Relaxed surfaces of Lu2V2O7 (Fd-3m)

Miller indices refer to the conventional cell with roughly a = 9.9 Å. A slab's termination, or an adsorbate's site, needn't be the most stable one. Unless it was free, the lattice is the bulk crystal's, which may come from another functional.

A (100) slab (8 Lu, 28 O and 8 V atoms, net moment 8 μB), relaxed in r2SCAN+U:
44
Lattice="7.0034 0 0 0 7.0034 0 0 0 25.1444" pbc="T T F"
O 0.203 4.859 5.696
O 3.285 4.859 5.697
V 1.744 5.415 6.189
Lu 5.246 4.931 6.568
O 1.743 6.427 7.561
O 5.245 6.675 7.621
O 0.358 2.174 7.793
O 3.131 2.175 7.793
O 5.246 3.692 8.224
Lu 3.543 0.252 8.863
Lu 6.948 0.251 8.864
V 3.494 3.297 8.981
V 6.998 3.296 8.981
O 1.744 3.429 9.829
O 3.693 5.111 9.794
O 6.798 5.111 9.795
O 1.743 0.207 10.074
O 3.848 2.066 10.293
O 6.643 2.066 10.292
O 5.246 0.076 10.508
V 5.246 5.377 11.029
Lu 1.744 5.293 11.096
Lu 1.744 1.791 11.544
V 5.246 1.875 11.611
O 5.246 3.577 12.131
O 3.847 5.568 12.346
O 6.644 5.567 12.347
O 1.745 3.709 12.564
O 3.694 1.609 12.844
O 6.799 1.609 12.844
O 1.744 6.93 12.812
V 3.494 6.798 13.66
V 6.998 6.797 13.66
Lu 3.544 3.753 13.776
Lu 6.949 3.752 13.776
O 5.247 0.191 14.417
O 0.358 5.675 14.847
O 3.133 5.675 14.847
O 5.247 3.172 15.018
O 1.746 2.924 15.077
Lu 5.246 1.43 16.073
V 1.745 1.914 16.451
O 0.204 1.358 16.942
O 3.286 1.357 16.943

A (100) slab with OH added as an adsorbate (1 H, 8 Lu, 29 O and 8 V atoms, net moment 7 μB), relaxed in r2SCAN+U with the first 13 atoms held:
46
Lattice="7.0034 0 0 0 7.0034 0 0 0 25.1444" pbc="T T F"
O 0.203 4.859 5.696
O 3.285 4.859 5.697
V 1.744 5.415 6.189
Lu 5.246 4.931 6.568
O 1.743 6.427 7.561
O 5.245 6.675 7.621
O 0.358 2.174 7.793
O 3.131 2.175 7.793
O 5.246 3.692 8.224
Lu 3.543 0.252 8.863
Lu 6.948 0.251 8.864
V 3.494 3.297 8.981
V 6.998 3.296 8.981
O 1.758 3.395 9.836
O 3.679 5.123 9.813
O 6.815 5.096 9.803
O 1.747 0.177 10.144
O 3.874 2.041 10.238
O 6.655 2.05 10.275
O 5.286 0.052 10.567
Lu 1.743 5.211 11.016
V 5.12 5.363 11.109
Lu 1.723 1.768 11.563
V 5.246 1.805 11.611
O 5.319 3.672 12.04
O 3.761 5.674 12.384
O 6.716 5.702 12.433
O 1.778 3.691 12.512
O 3.866 1.585 12.74
O 6.787 1.623 12.8
O 1.758 0.239 13.325
Lu 3.613 3.761 13.673
Lu 0.001 3.744 13.763
V 0.03 6.792 13.752
V 3.518 6.866 14.067
O 5.456 0.263 14.538
O 3.369 5.473 14.936
O 0.419 5.657 14.891
O 5.307 3.251 14.951
O 1.776 3.193 15.051
O 3.22 0.984 15.578
Lu 5.211 1.665 16.19
V 1.902 2.049 16.303
O 0.345 1.485 16.792
O 3.437 2.443 17.499
H 3.389 3.247 18.022

A (100) slab (8 Lu, 28 O and 8 V atoms, net moment 8 μB), relaxed in r2SCAN+U with the first 13 atoms held:
44
Lattice="7.0034 0 0 0 7.0034 0 0 0 25.1444" pbc="T T F"
O 0.203 4.859 5.696
O 3.285 4.859 5.697
V 1.744 5.415 6.189
Lu 5.246 4.931 6.568
O 1.743 6.427 7.561
O 5.245 6.675 7.621
O 0.358 2.174 7.793
O 3.131 2.175 7.793
O 5.246 3.692 8.224
Lu 3.543 0.252 8.863
Lu 6.948 0.251 8.864
V 3.494 3.297 8.981
V 6.998 3.296 8.981
O 1.759 3.39 9.827
O 3.682 5.123 9.828
O 6.823 5.101 9.777
O 1.75 0.186 10.143
O 3.866 2.041 10.245
O 6.651 2.055 10.276
O 5.283 0.054 10.587
Lu 1.739 5.211 10.994
V 5.119 5.355 11.13
Lu 1.749 1.79 11.547
V 5.239 1.804 11.615
O 5.32 3.681 12.03
O 3.775 5.685 12.434
O 6.778 5.701 12.381
O 1.788 3.709 12.487
O 3.873 1.61 12.762
O 6.801 1.616 12.796
O 1.797 0.264 13.342
Lu 3.565 3.741 13.739
V 0.09 6.791 13.689
Lu 0.016 3.743 13.761
V 3.548 6.849 14.105
O 5.452 0.209 14.45
O 0.428 5.682 14.867
O 1.72 3.118 14.991
O 5.316 3.238 14.952
O 3.33 5.48 14.984
O 3.287 0.975 15.76
Lu 5.313 1.541 16.051
V 1.647 1.775 16.13
O 0.188 1.359 16.993

A (100) slab with O added as an adsorbate (8 Lu, 29 O and 8 V atoms, net moment 6 μB), relaxed in r2SCAN+U with the first 13 atoms held:
45
Lattice="7.0034 0 0 0 7.0034 0 0 0 25.1444" pbc="T T F"
O 0.203 4.859 5.696
O 3.285 4.859 5.697
V 1.744 5.415 6.189
Lu 5.246 4.931 6.568
O 1.743 6.427 7.561
O 5.245 6.675 7.621
O 0.358 2.174 7.793
O 3.131 2.175 7.793
O 5.246 3.692 8.224
Lu 3.543 0.252 8.863
Lu 6.948 0.251 8.864
V 3.494 3.297 8.981
V 6.998 3.296 8.981
O 1.738 3.434 9.843
O 3.69 5.106 9.812
O 6.783 5.107 9.846
O 1.745 0.188 10.101
O 6.609 2.033 10.215
O 3.832 2.051 10.289
O 5.223 0.048 10.577
Lu 1.742 5.281 11.106
V 5.204 5.314 11.065
Lu 1.809 1.787 11.53
V 5.295 1.78 11.602
O 5.212 3.637 12.029
O 3.747 5.62 12.357
O 1.732 3.682 12.549
O 6.592 5.647 12.477
O 6.688 1.615 12.691
O 3.701 1.619 12.872
O 1.672 6.983 12.969
Lu 6.915 3.695 13.686
V 3.501 6.848 13.715
Lu 3.527 3.794 13.807
V 0.039 6.712 13.883
O 5.339 0.16 14.433
O 0.341 5.471 14.899
O 3.212 5.727 14.91
O 5.269 3.182 14.961
O 1.791 3.279 15.138
O 0.585 0.983 15.2
Lu 5.491 1.545 16.11
V 1.624 1.973 16.212
O 3.25 1.458 16.544
O 0.385 2.244 17.337

A (100) slab with O added as an adsorbate (8 Lu, 29 O and 8 V atoms, net moment 6 μB), relaxed in r2SCAN+U with the first 13 atoms held:
45
Lattice="7.0034 0 0 0 7.0034 0 0 0 25.1444" pbc="T T F"
O 0.203 4.859 5.696
O 3.285 4.859 5.697
V 1.744 5.415 6.189
Lu 5.246 4.931 6.568
O 1.743 6.427 7.561
O 5.245 6.675 7.621
O 0.358 2.174 7.793
O 3.131 2.175 7.793
O 5.246 3.692 8.224
Lu 3.543 0.252 8.863
Lu 6.948 0.251 8.864
V 3.494 3.297 8.981
V 6.998 3.296 8.981
O 1.729 3.412 9.837
O 3.688 5.096 9.82
O 6.809 5.122 9.799
O 1.742 0.18 10.132
O 6.607 2.037 10.227
O 3.827 2.046 10.279
O 5.204 0.05 10.59
Lu 1.731 5.23 11.046
V 5.347 5.336 11.081
Lu 1.804 1.776 11.553
V 5.261 1.799 11.608
O 5.186 3.667 12.02
O 6.745 5.657 12.354
O 1.734 3.689 12.524
O 3.826 5.677 12.463
O 6.637 1.588 12.731
O 3.713 1.627 12.82
O 1.745 0.167 13.207
Lu 6.89 3.759 13.672
V 3.492 6.797 13.744
Lu 3.476 3.738 13.827
V 6.989 6.833 13.962
O 5.065 0.274 14.541
O 0.097 5.492 14.908
O 3.066 5.698 14.901
O 5.215 3.227 14.956
O 1.685 3.246 15.071
O 0.377 0.984 15.449
Lu 5.353 1.664 16.208
V 1.493 2.059 16.292
O 3.124 1.585 16.676
O 0.317 2.499 17.406

A (100) slab with O2H added as an adsorbate (1 H, 8 Lu, 30 O and 8 V atoms, net moment 7 μB), relaxed in r2SCAN+U with the first 13 atoms held:
47
Lattice="7.0034 0 0 0 7.0034 0 0 0 25.1444" pbc="T T F"
O 0.203 4.859 5.696
O 3.285 4.859 5.697
V 1.744 5.415 6.189
Lu 5.246 4.931 6.568
O 1.743 6.427 7.561
O 5.245 6.675 7.621
O 0.358 2.174 7.793
O 3.131 2.175 7.793
O 5.246 3.692 8.224
Lu 3.543 0.252 8.863
Lu 6.948 0.251 8.864
V 3.494 3.297 8.981
V 6.998 3.296 8.981
O 1.759 3.39 9.826
O 3.681 5.124 9.826
O 6.817 5.098 9.802
O 1.751 0.18 10.148
O 3.873 2.046 10.247
O 6.663 2.051 10.277
O 5.285 0.054 10.544
Lu 1.728 5.205 10.994
V 5.114 5.378 11.127
Lu 1.721 1.76 11.572
V 5.241 1.799 11.612
O 5.328 3.664 12.038
O 3.793 5.682 12.415
O 6.729 5.714 12.43
O 1.787 3.699 12.482
O 3.871 1.571 12.757
O 6.788 1.611 12.795
O 1.767 0.25 13.389
Lu 3.629 3.756 13.642
Lu 0.009 3.74 13.745
V 0.04 6.789 13.768
V 3.537 6.865 14.141
O 5.46 0.271 14.568
O 5.314 3.25 14.925
O 0.409 5.633 14.894
O 1.804 3.143 14.964
O 3.377 5.438 14.972
O 3.245 0.921 15.696
Lu 5.245 1.7 16.209
V 1.902 2.066 16.282
O 0.345 1.539 16.805
H 3.388 4.523 16.882
O 3.42 2.662 17.317
O 3.339 4.049 17.739

A (100) slab with O2H added as an adsorbate (1 H, 8 Lu, 30 O and 8 V atoms, net moment 7 μB), relaxed in r2SCAN+U with the first 13 atoms held:
47
Lattice="7.0034 0 0 0 7.0034 0 0 0 25.1444" pbc="T T F"
O 0.203 4.859 5.696
O 3.285 4.859 5.697
V 1.744 5.415 6.189
Lu 5.246 4.931 6.568
O 1.743 6.427 7.561
O 5.245 6.675 7.621
O 0.358 2.174 7.793
O 3.131 2.175 7.793
O 5.246 3.692 8.224
Lu 3.543 0.252 8.863
Lu 6.948 0.251 8.864
V 3.494 3.297 8.981
V 6.998 3.296 8.981
O 6.88 5.122 9.68
O 1.752 3.373 9.839
O 3.659 5.104 9.78
O 1.752 0.19 10.134
O 3.844 2.058 10.278
O 6.667 2.087 10.325
O 5.278 0.082 10.549
Lu 1.691 5.219 10.993
V 5.257 5.262 11
Lu 1.733 1.785 11.545
V 5.225 1.763 11.555
O 5.259 3.575 12.104
O 6.752 5.612 12.322
O 3.835 5.601 12.416
O 1.755 3.71 12.523
O 3.727 1.564 12.809
O 6.764 1.566 12.887
O 1.777 0.064 13.103
Lu 3.553 3.674 13.728
Lu 6.927 3.744 13.703
V 3.467 6.714 13.663
V 6.946 6.816 13.695
O 5.102 0.186 14.481
O 3.079 5.619 14.851
O 0.256 5.657 14.894
O 1.741 2.921 14.973
O 5.239 3.181 14.991
Lu 5.198 1.501 16.109
H 0.768 4.862 16.495
V 1.669 2.336 16.576
O 0.251 1.388 16.752
O 3.142 1.525 16.83
O 0.533 4.174 17.168
O 1.803 3.735 17.715

A (100) slab with O2H added as an adsorbate (1 H, 8 Lu, 30 O and 8 V atoms, net moment 7 μB), relaxed in r2SCAN+U with the first 13 atoms held:
47
Lattice="7.0034 0 0 0 7.0034 0 0 0 25.1444" pbc="T T F"
O 0.203 4.859 5.696
O 3.285 4.859 5.697
V 1.744 5.415 6.189
Lu 5.246 4.931 6.568
O 1.743 6.427 7.561
O 5.245 6.675 7.621
O 0.358 2.174 7.793
O 3.131 2.175 7.793
O 5.246 3.692 8.224
Lu 3.543 0.252 8.863
Lu 6.948 0.251 8.864
V 3.494 3.297 8.981
V 6.998 3.296 8.981
O 1.743 3.443 9.812
O 3.705 5.109 9.82
O 6.792 5.114 9.806
O 1.745 0.205 10.075
O 3.835 2.06 10.29
O 6.651 2.062 10.286
O 5.245 0.08 10.509
V 5.245 5.373 11.047
Lu 1.739 5.297 11.095
Lu 1.743 1.777 11.547
V 5.247 1.849 11.6
O 5.237 3.576 12.102
O 3.855 5.593 12.38
O 6.64 5.58 12.36
O 1.748 3.706 12.528
O 3.707 1.584 12.837
O 6.781 1.596 12.828
O 1.744 6.933 12.848
Lu 3.553 3.734 13.732
Lu 6.948 3.739 13.749
V 3.49 6.802 13.713
V 6.998 6.795 13.697
O 5.242 0.207 14.474
O 0.349 5.646 14.859
O 3.125 5.633 14.886
O 1.734 2.894 14.963
O 5.246 3.185 14.988
Lu 5.255 1.493 16.101
H 2.681 4.867 16.47
V 1.787 2.331 16.578
O 3.204 1.393 16.774
O 0.318 1.511 16.817
O 2.914 4.189 17.155
O 1.643 3.744 17.695

A (100) slab with O2H added as an adsorbate (1 H, 8 Lu, 30 O and 8 V atoms, net moment 7 μB), relaxed in r2SCAN+U with the first 13 atoms held:
47
Lattice="7.0034 0 0 0 7.0034 0 0 0 25.1444" pbc="T T F"
O 0.203 4.859 5.696
O 3.285 4.859 5.697
V 1.744 5.415 6.189
Lu 5.246 4.931 6.568
O 1.743 6.427 7.561
O 5.245 6.675 7.621
O 0.358 2.174 7.793
O 3.131 2.175 7.793
O 5.246 3.692 8.224
Lu 3.543 0.252 8.863
Lu 6.948 0.251 8.864
V 3.494 3.297 8.981
V 6.998 3.296 8.981
O 1.749 3.442 9.83
O 3.711 5.115 9.834
O 6.796 5.111 9.8
O 1.745 0.184 10.103
O 3.848 2.039 10.251
O 6.661 2.052 10.289
O 5.268 0.067 10.544
Lu 1.756 5.271 11.075
V 5.247 5.346 11.081
Lu 1.691 1.758 11.537
V 5.201 1.754 11.603
O 5.316 3.62 12.004
O 6.749 5.644 12.335
O 3.856 5.63 12.441
O 1.789 3.675 12.518
O 3.853 1.591 12.771
O 6.795 1.604 12.849
O 1.833 0.056 13.042
Lu 3.651 3.73 13.565
Lu 6.967 3.798 13.673
V 0.016 6.826 13.729
V 3.448 6.711 13.995
O 5.255 0.19 14.491
O 5.299 3.202 14.899
O 0.353 5.645 14.868
O 1.662 3.039 15.011
O 3.303 5.35 14.979
O 3.02 0.884 15.798
Lu 5.166 1.562 16.021
V 1.792 1.995 16.293
H 3.509 4.135 16.539
O 0.265 1.374 16.643
O 3.703 3.318 17.07
O 2.439 2.964 17.706
